Relaxed structures: P-3m1 Nd2O2Se(0001) on Fd-3m Si(111)

1 cell of Nd2O2Se(0001) on 1 of Si(111), with [1-210] along [10-1]; the film is strained by −3.8% and −3.8% in the plane and +3.5% along its normal. The learned potential PET-MAD placed the film on the substrate, for up to three pairs of terminations. DFT then relaxed up to 6 Å on each side of the interface, with the rest of the substrate held and the rest of the film rigid, and the same atoms of each slab alone.

The interface (1 H, 6 Nd, 6 O, 3 Se and 16 Si atoms), relaxed in r2SCAN+rVV10:
32
Lattice="3.8403 0 0 -1.9202 3.3258 0 0 0 60.48" pbc="T T F"
H 0.012 0.006 7.118
Si 0.009 0.004 8.612
Si 1.928 1.111 9.368
Si 1.929 1.112 11.717
Si 0.01 2.22 12.497
Si 0 2.217 14.843
Si 0 0 15.627
Si 0 0 17.979
Si 1.92 1.109 18.763
Si 1.92 1.109 21.114
Si 0 2.217 21.898
Si 0 2.217 24.25
Si 0 0 25.034
Si 3.832 0.004 27.387
Si 1.906 1.115 28.149
Si 1.897 1.121 30.505
Si -0.028 2.232 31.233
O -0.025 2.23 32.926
Nd 1.914 1.111 33.952
Se 3.833 0.003 35.873
Nd -0.008 2.22 37.964
O 1.913 1.111 38.605
O -0.007 2.219 40.382
Nd 1.913 1.111 41.04
Se 3.833 0.003 43.127
Nd -0.007 2.219 45.215
O 1.913 1.111 45.872
O -0.007 2.219 47.649
Nd 1.913 1.111 48.307
Se 3.829 0.005 50.462
Nd -0.009 2.217 52.61
O 1.912 1.109 53.264

The strained slab of P-3m1 Nd2O2Se(0001) alone (6 Nd, 6 O and 3 Se atoms), relaxed in r2SCAN+rVV10:
15
Lattice="3.8403 0 0 -1.9202 3.3258 0 0 0 33.6" pbc="T T F"
O 0 2.216 6.851
Nd 1.92 1.107 7.498
Se -1.92 3.324 9.574
Nd 0.001 2.215 11.65
O 1.921 1.107 12.306
O 0.001 2.215 14.082
Nd 1.921 1.107 14.74
Se 1.92 3.324 16.828
Nd 0.001 2.215 18.916
O 1.921 1.107 19.573
O 0.001 2.215 21.349
Nd 1.921 1.107 22.007
Se 3.837 0.001 24.162
Nd -0.001 2.213 26.31
O 1.92 1.105 26.964
